Relaxed surfaces of LaCaPb6 (Fm-3m)

Miller indices refer to the conventional cell with roughly a = 9.9 Å. A slab's termination, or an adsorbate's site, needn't be the most stable one. Unless it was free, the lattice is the bulk crystal's, which may come from another functional.

A (111) slab (2 Ca, 2 La and 12 Pb atoms), relaxed in RPBE with the first 8 atoms held:
16
Lattice="7.1194 0 0 -3.5597 6.1655 0 0 0 24.3594" pbc="T T F"
La 0 0 10.726
Pb 3.56 0 10.726
Pb -1.78 3.083 10.726
Pb 1.78 3.083 10.726
Pb 0 2.055 13.633
Ca 3.56 2.055 13.633
Pb -1.78 5.138 13.633
Pb 1.78 5.138 13.633
Pb 1.886 1.089 7.817
Pb 5.233 1.089 7.817
Pb 3.56 3.987 7.817
Ca 0 4.11 7.992
La 0 4.11 16.329
Pb 1.725 0.996 16.532
Pb 5.394 0.996 16.532
Pb 3.56 4.173 16.532

A (111) slab (2 Ca, 2 La and 12 Pb atoms), relaxed in RPBE with the first 8 atoms held:
16
Lattice="7.1194 0 0 -3.5597 6.1655 0 0 0 24.3594" pbc="T T F"
Pb 1.886 1.089 6.567
Pb 5.233 1.089 6.567
Pb 3.56 3.987 6.567
Ca 0 4.11 6.742
La 0 0 9.476
Pb 3.56 0 9.476
Pb -1.78 3.083 9.476
Pb 1.78 3.083 9.476
Ca 3.56 2.055 12.315
Pb 0 1.955 12.435
Pb -1.867 5.188 12.435
Pb 1.867 5.188 12.435
La 0 4.11 15.064
Pb 1.806 1.043 15.306
Pb 5.314 1.043 15.306
Pb 3.56 4.08 15.306

A (111) slab (2 Ca, 2 La and 12 Pb atoms), relaxed in RPBE with the first 8 atoms held:
16
Lattice="7.1194 0 0 -3.5597 6.1655 0 0 0 24.3594" pbc="T T F"
Pb 1.725 0.996 6.577
Pb 5.394 0.996 6.577
Pb 3.56 4.173 6.577
La 0 4.11 6.781
Pb 0 2.055 9.476
Ca 3.56 2.055 9.476
Pb -1.78 5.138 9.476
Pb 1.78 5.138 9.476
La 0 0 12.269
Pb 3.56 0.066 12.49
Pb 1.837 3.05 12.49
Pb 5.282 3.05 12.49
Ca 0 4.11 15.172
Pb 1.823 1.052 15.341
Pb 5.297 1.052 15.341
Pb 3.56 4.061 15.341

A (111) slab with H added as an adsorbate (2 Ca, 1 H, 2 La and 12 Pb atoms), relaxed in RPBE with the first 8 atoms held:
17
Lattice="7.1194 0 0 -3.5597 6.1655 0 0 0 24.3594" pbc="T T F"
Pb 1.886 1.089 6.567
Pb 5.233 1.089 6.567
Pb 3.56 3.987 6.567
Ca 0 4.11 6.742
La 0 0 9.476
Pb 3.56 0 9.476
Pb -1.78 3.083 9.476
Pb 1.78 3.083 9.476
Ca 3.579 2.061 12.33
Pb 1.822 5.174 12.426
Pb 0.029 1.906 12.471
Pb -1.838 5.157 12.472
La -0.055 4.032 15.218
Pb 5.396 0.897 15.261
Pb 1.782 0.997 15.265
Pb 3.616 4.056 15.404
H -1.764 4.05 16.711

A (111) slab with H added as an adsorbate (2 Ca, 1 H, 2 La and 12 Pb atoms), relaxed in RPBE with the first 8 atoms held:
17
Lattice="7.1194 0 0 -3.5597 6.1655 0 0 0 24.3594" pbc="T T F"
Pb 1.725 0.996 6.577
Pb 5.394 0.996 6.577
Pb 3.56 4.173 6.577
La 0 4.11 6.781
Pb 0 2.055 9.476
Ca 3.56 2.055 9.476
Pb -1.78 5.138 9.476
Pb 1.78 5.138 9.476
Pb 1.861 3.072 12.339
Pb 5.259 3.072 12.339
La 0 0.037 12.364
Pb 3.56 0.055 12.722
H 0 1.238 14.428
Ca 0 3.581 15.068
Pb 3.56 3.627 15.23
Pb 1.885 0.658 15.596
Pb 5.234 0.658 15.596

A (111) slab with H added as an adsorbate (2 Ca, 1 H, 2 La and 12 Pb atoms), relaxed in RPBE with the first 8 atoms held:
17
Lattice="7.1194 0 0 -3.5597 6.1655 0 0 0 24.3594" pbc="T T F"
Pb 1.725 0.996 6.577
Pb 5.394 0.996 6.577
Pb 3.56 4.173 6.577
La 0 4.11 6.781
Pb 0 2.055 9.476
Ca 3.56 2.055 9.476
Pb -1.78 5.138 9.476
Pb 1.78 5.138 9.476
La 3.56 6.114 12.252
Pb 1.835 3.037 12.478
Pb 5.284 3.037 12.478
Pb 3.56 0.073 12.573
Ca 0 4.076 15.243
Pb 3.56 3.844 15.275
Pb 1.8 0.923 15.364
Pb 5.32 0.923 15.364
H 0 5.952 16.447

A (111) slab with CO added as an adsorbate (1 C, 2 Ca, 2 La, 1 O and 12 Pb atoms), relaxed in RPBE with the first 8 atoms held:
18
Lattice="7.1194 0 0 -3.5597 6.1655 0 0 0 24.3594" pbc="T T F"
Pb 1.886 1.089 6.567
Pb 5.233 1.089 6.567
Pb 3.56 3.987 6.567
Ca 0 4.11 6.742
La 0 0 9.476
Pb 3.56 0 9.476
Pb -1.78 3.083 9.476
Pb 1.78 3.083 9.476
Ca 3.561 2.083 12.329
Pb 0.001 1.977 12.407
Pb -1.864 5.217 12.452
Pb 1.866 5.218 12.452
La 0.002 4.181 15.144
Pb 1.763 1.063 15.281
Pb 5.36 1.064 15.279
Pb 3.56 4.191 15.303
C -0.003 5.317 17.561
O -0.005 5.761 18.628

A (111) slab with CO added as an adsorbate (1 C, 2 Ca, 2 La, 1 O and 12 Pb atoms), relaxed in RPBE with the first 8 atoms held:
18
Lattice="7.1194 0 0 -3.5597 6.1655 0 0 0 24.3594" pbc="T T F"
Pb 1.725 0.996 6.577
Pb 5.394 0.996 6.577
Pb 3.56 4.173 6.577
La 0 4.11 6.781
Pb 0 2.055 9.476
Ca 3.56 2.055 9.476
Pb -1.78 5.138 9.476
Pb 1.78 5.138 9.476
La 3.56 6.164 12.259
Pb 3.56 0.051 12.485
Pb 1.831 3.05 12.49
Pb 5.288 3.05 12.49
Ca 0 4.104 15.206
Pb 1.833 1.059 15.298
Pb 5.287 1.059 15.298
Pb 3.56 4.035 15.302
C 0 3.682 17.771
O 0 3.471 18.899
